Relaxed crystal structures

Cu3(AsO4)2 (P21/c), relaxed in r2SCAN+U:
{"group": "P2_1/c", "cell": {"a": 6.314, "b": 8.663, "c": 11.347, "beta": 92.62}, "sites": [["Cu", "4e", 0.0911, 0.1917, 0.069], ["Cu", "4e", 0.24, 0.6596, 0.6325], ["Cu", "4e", 0.3814, 0.0271, 0.6202], ["As", "4e", 0.1043, 0.0627, 0.3494], ["As", "4e", 0.4162, 0.6162, 0.3676], ["O", "4e", 0.0433, 0.2448, 0.3942], ["O", "4e", 0.0837, 0.0673, 0.6181], ["O", "4e", 0.13, 0.0518, 0.2018], ["O", "4e", 0.205, 0.6356, 0.4541], ["O", "4e", 0.3293, 0.5015, 0.9179], ["O", "4e", 0.3428, 0.657, 0.2244], ["O", "4e", 0.3939, 0.2423, 0.0825], ["O", "4e", 0.484, 0.0702, 0.8669]]}
